Relaxed point defects in CsNdTeSe (R3m)

Each is one defect in a periodic cell, named by the atoms that it adds and removes. Nearby atoms may have rearranged, and its site needn't be the most stable one. Unless it was free, the lattice is the bulk crystal's, which may come from another functional.

Nd in place of one Te atom (Cs12Nd13Se12Te11, charge -1, atomic moments summing to 1.1 μB), loosely relaxed in r2SCAN:
48
Lattice="-9.0291 2.6065 -8.6881 -2.2573 -9.1227 -8.6881 -11.2864 1.3032 8.6881" pbc="T T T"
Nd -11.297 -3.988 -13.415
Te -6.83 -6.52 -11.468
Te -13.473 -2.703 -11.459
Te -9.079 -2.656 -11.483
Cs -17.983 -5.234 -8.753
Cs -11.29 -1.357 -8.774
Cs -8.983 -5.182 -8.678
Cs -13.637 -5.015 -8.419
Se -4.549 -7.671 -6.401
Se -8.917 -0.098 -6.376
Se -13.662 -0.072 -6.307
Se -20.268 -3.892 -6.208
Se -6.74 -3.893 -6.157
Se -8.991 -7.819 -6.1
Se -15.814 -3.891 -6.077
Se -11.266 -3.883 -6.092
Nd -11.243 1.334 -5.183
Nd -6.7 -6.484 -4.667
Nd -8.97 -2.563 -4.661
Nd -6.84 1.336 -4.7
Nd -15.816 -6.507 -4.579
Nd -11.252 -6.496 -4.582
Nd -18.063 -2.608 -4.587
Nd -4.5 -2.603 -4.599
Nd -13.496 -2.525 -4.595
Nd -15.715 1.303 -4.609
Te -11.17 -1.041 -2.853
Te -13.268 2.58 -2.865
Te -13.522 -5.156 -2.778
Te -8.976 -5.183 -2.794
Te -15.744 -1.263 -2.772
Te -2.258 -1.305 -2.753
Te -6.81 -1.226 -2.785
Te -17.999 2.594 -2.785
Nd -10.094 1.998 -2.38
Cs -13.485 -7.787 -0.115
Cs -6.813 -3.943 -0.077
Cs -15.811 -3.805 -0.101
Cs -11.261 -3.834 -0.072
Cs -17.983 -0.056 -0.093
Cs -4.56 0.024 -0.088
Cs -13.507 0.022 0.012
Cs -8.896 -0.175 0.235
Se -13.534 -2.63 2.545
Se -15.812 1.312 2.548
Se -9.018 -2.629 2.601
Se -11.271 1.315 2.577
Nd -11.285 -1.313 4.099

Nd in place of one Te atom (Cs12Nd13Se12Te11, charge -3), relaxed in r2SCAN:
48
Lattice="-9.0291 2.6065 -8.6881 -2.2573 -9.1227 -8.6881 -11.2864 1.3032 8.6881" pbc="T T T"
Nd -11.306 -3.926 -13.682
Te -13.387 -2.809 -11.512
Te -9.158 -2.741 -11.503
Te -6.873 -6.529 -11.434
Nd -12.337 -5.84 -11.077
Cs -17.973 -5.267 -8.722
Cs -11.28 -1.395 -8.698
Cs -15.801 -1.337 -8.71
Cs -8.972 -5.197 -8.569
Cs -13.814 -5.032 -8.214
Se -4.597 -7.775 -6.488
Se -20.19 -3.935 -6.262
Se -13.573 -0.055 -6.256
Se -8.94 -0.109 -6.299
Se -9.038 -7.824 -6.15
Se -6.764 -3.912 -6.164
Se -11.275 -3.919 -6.088
Se -15.872 -3.877 -5.985
Nd -11.175 1.349 -4.954
Nd -6.674 -6.534 -4.681
Nd -6.816 1.301 -4.678
Nd -11.237 -6.538 -4.564
Nd -4.473 -2.704 -4.596
Nd -18.09 -2.569 -4.582
Nd -8.983 -2.609 -4.611
Nd -13.483 -2.537 -4.55
Nd -15.669 1.325 -4.603
Nd -15.832 -6.557 -4.531
Te -8.939 -5.248 -2.756
Te -6.766 -1.287 -2.775
Te -11.184 -1.134 -2.824
Te -13.238 2.612 -2.813
Te -13.523 -5.197 -2.743
Te -2.249 -1.36 -2.722
Te -15.757 -1.258 -2.744
Te -17.99 2.563 -2.748
Cs -15.813 -3.817 -0.09
Cs -11.234 -3.846 -0.059
Cs -18.029 -0.074 -0.067
Cs -4.596 -0.044 -0.068
Cs -9.002 0.001 0.047
Cs -13.462 0.092 -0.027
Se -13.51 -2.488 2.403
Se -8.992 -2.585 2.549
Se -15.818 1.297 2.546
Se -11.295 1.303 2.619
Nd -11.285 -1.343 4.094
Cs -11.222 1.272 8.608

Nd in place of one Te atom (Cs12Nd13Se12Te11, charge +2, atomic moments summing to 1.3 μB), loosely relaxed in r2SCAN:
48
Lattice="-9.0291 2.6065 -8.6881 -2.2573 -9.1227 -8.6881 -11.2864 1.3032 8.6881" pbc="T T T"
Se -13.305 -5.348 -14.573
Nd -11.026 -3.577 -13.686
Nd -12.64 -5.73 -11.656
Te -13.404 -2.676 -11.553
Te -9.046 -2.646 -11.494
Te -6.84 -6.528 -11.438
Cs -11.25 -1.382 -8.76
Cs -17.997 -5.246 -8.748
Cs -8.999 -5.202 -8.681
Cs -13.703 -5.105 -8.324
Se -13.727 -0.175 -6.278
Se -20.222 -3.943 -6.187
Se -8.95 -0.073 -6.18
Se -8.984 -7.838 -6.143
Se -11.279 -3.933 -6.096
Se -6.732 -3.945 -6.14
Se -15.818 -3.941 -6.048
Nd -11.438 0.92 -4.998
Nd -15.816 1.264 -4.65
Nd -6.697 1.26 -4.683
Nd -11.239 -6.536 -4.592
Nd -6.771 -6.518 -4.647
Nd -18.033 -2.608 -4.598
Nd -8.977 -2.643 -4.63
Nd -4.497 -2.58 -4.627
Nd -15.801 -6.543 -4.525
Nd -13.567 -2.682 -4.543
Te -13.408 2.537 -2.864
Te -8.962 -5.254 -2.796
Te -15.78 -1.296 -2.764
Te -11.226 -1.262 -2.81
Te -6.762 -1.279 -2.79
Te -2.239 -1.343 -2.751
Te -17.994 2.582 -2.765
Te -13.506 -5.253 -2.735
Cs -6.806 -3.97 -0.105
Cs -15.799 -3.931 -0.05
Cs -11.196 -3.878 -0.091
Cs -18.026 -0.045 -0.055
Cs -13.512 0.087 -0.083
Cs -8.993 -0.039 0.007
Cs -4.482 -0.007 -0.043
Cs -20.263 3.859 -0.025
Se -13.507 -2.349 2.405
Se -9.025 -2.613 2.556
Se -15.786 1.328 2.563
Se -11.264 1.34 2.588
Nd -11.221 -1.23 4.085

Nd in place of one Te atom (Cs12Nd13Se12Te11, charge +4, atomic moments summing to 0.5 μB), relaxed in r2SCAN:
48
Lattice="-9.0291 2.6065 -8.6881 -2.2573 -9.1227 -8.6881 -11.2864 1.3032 8.6881" pbc="T T T"
Se -13.254 -5.364 -14.486
Nd -11.027 -3.499 -13.796
Nd -12.729 -5.55 -11.637
Te -9.162 -2.764 -11.486
Te -13.412 -2.657 -11.536
Te -6.884 -6.566 -11.438
Cs -17.978 -5.202 -8.747
Cs -11.248 -1.364 -8.725
Cs -8.939 -5.186 -8.589
Cs -13.689 -5.118 -8.251
Se -13.751 -0.187 -6.269
Se -20.263 -3.957 -6.152
Se -8.987 -7.86 -6.108
Se -11.267 -3.909 -6.066
Se -6.708 -3.912 -6.112
Se -8.968 0.013 -6.107
Se -15.817 -3.939 -6.012
Nd -11.517 0.906 -5.036
Nd -6.521 1.194 -4.828
Nd -6.868 -6.455 -4.702
Nd -11.253 -6.52 -4.565
Nd -18.043 -2.64 -4.56
Nd -8.98 -2.596 -4.61
Nd -4.472 -2.523 -4.64
Nd -15.885 1.221 -4.635
Nd -15.748 -6.527 -4.487
Nd -13.57 -2.69 -4.517
Te -8.946 -5.229 -2.799
Te -11.207 -1.167 -2.807
Te -6.756 -1.215 -2.811
Te -13.321 2.574 -2.85
Te -13.491 -5.242 -2.693
Te -2.247 -1.35 -2.726
Te -15.789 -1.297 -2.746
Te -17.981 2.589 -2.74
Cs -6.819 -3.96 -0.086
Cs -15.802 -3.918 -0.064
Cs -11.182 -3.851 -0.101
Cs -18.077 -0.05 -0.075
Cs -13.497 0.097 -0.1
Cs -4.482 -0.019 -0.035
Cs -20.265 3.863 -0.037
Cs -9.002 -0.116 0.099
Se -13.496 -2.292 2.388
Se -15.675 1.294 2.49
Se -9.057 -2.644 2.606
Se -11.256 1.323 2.625
Nd -11.23 -1.219 4.135

Nd in place of one Cs atom (Cs11Nd13Se12Te12, charge +2), relaxed in r2SCAN:
48
Lattice="-9.0291 2.6065 -8.6881 -2.2573 -9.1227 -8.6881 -11.2864 1.3032 8.6881" pbc="T T T"
Nd -11.283 -3.933 -13.425
Te -11.276 -6.516 -11.568
Te -6.828 -6.504 -11.5
Te -13.53 -2.653 -11.515
Te -9.047 -2.667 -11.506
Cs -13.528 -5.254 -8.732
Cs -17.901 -5.196 -8.71
Cs -9.052 -5.228 -8.738
Cs -4.588 -5.114 -8.697
Cs -11.347 -1.458 -8.694
Cs -6.726 -1.417 -8.696
Se -4.441 -7.865 -6.373
Se -20.386 -3.949 -6.375
Se -9.032 0.087 -6.369
Se -15.746 -3.95 -6.057
Se -6.759 -3.901 -6.109
Se -13.598 -0.03 -6.12
Se -9.097 -7.845 -6.048
Se -11.344 -3.954 -6.049
Nd -6.745 -6.532 -4.656
Nd -18.09 -2.628 -4.658
Nd -9.031 -2.574 -4.655
Nd -11.237 1.333 -4.746
Nd -6.785 1.32 -4.738
Nd -15.839 -6.499 -4.584
Nd -11.247 -6.492 -4.575
Nd -4.577 -2.643 -4.589
Nd -13.549 -2.542 -4.581
Nd -15.754 1.267 -4.581
Te -8.994 -5.19 -2.812
Te -15.829 -1.32 -2.781
Te -11.26 -1.251 -2.842
Te -6.805 -1.263 -2.83
Te -13.49 2.605 -2.847
Te -13.541 -5.349 -2.506
Te -2.142 -1.234 -2.492
Te -18.174 2.677 -2.505
Cs -6.784 -3.916 -0.055
Cs -11.195 -3.781 -0.018
Cs -13.524 0.013 -0.046
Cs -9.056 0.034 -0.043
Cs -4.674 0.026 -0.003
Se -13.537 -2.522 2.614
Se -9.041 -2.542 2.632
Se -15.723 1.266 2.612
Se -11.292 1.302 2.693
Nd -11.291 -1.343 4.106
Nd -11.288 1.303 7.995

Nd in place of one Cs atom (Cs11Nd13Se12Te12, charge +1, atomic moments summing to 0.4 μB), relaxed in r2SCAN:
48
Lattice="-9.0291 2.6065 -8.6881 -2.2573 -9.1227 -8.6881 -11.2864 1.3032 8.6881" pbc="T T T"
Nd -11.28 -6.453 -17.137
Nd -11.271 -3.914 -13.502
Te -11.29 -6.502 -11.634
Te -13.525 -2.683 -11.557
Te -6.871 -6.476 -11.535
Te -9.045 -2.702 -11.539
Cs -11.341 -1.45 -8.753
Cs -13.519 -5.259 -8.717
Cs -9.11 -5.253 -8.748
Cs -17.905 -5.242 -8.731
Se -9.042 0.317 -6.587
Se -4.354 -7.929 -6.524
Se -20.459 -3.994 -6.518
Se -9.104 -7.824 -6.065
Se -15.739 -3.956 -6.073
Se -11.33 -3.984 -6.052
Se -6.76 -3.905 -6.12
Se -13.622 -0.058 -6.091
Nd -11.269 1.322 -4.775
Nd -6.766 1.32 -4.772
Nd -6.787 -6.506 -4.67
Nd -18.021 -2.578 -4.656
Nd -9.039 -2.703 -4.636
Nd -13.543 -2.61 -4.562
Nd -15.818 1.327 -4.559
Nd -11.331 -6.562 -4.491
Nd -15.801 -6.532 -4.494
Nd -4.483 -2.596 -4.538
Te -6.847 -1.252 -2.882
Te -11.233 -1.241 -2.877
Te -13.457 2.622 -2.873
Te -8.975 -5.206 -2.788
Te -15.819 -1.309 -2.79
Te -13.542 -5.396 -2.451
Te -2.154 -1.255 -2.514
Te -18.151 2.647 -2.522
Cs -15.876 -3.799 -0.055
Cs -18.02 -0.097 -0.058
Cs -4.662 -0.002 -0.062
Cs -6.741 -3.899 -0.045
Cs -11.221 -3.745 -0.049
Cs -13.509 0.031 -0.034
Cs -9.072 0.059 -0.035
Se -9.041 -2.551 2.593
Se -13.521 -2.519 2.58
Se -15.724 1.269 2.601
Se -11.297 1.3 2.659
Nd -11.291 -1.31 4.174
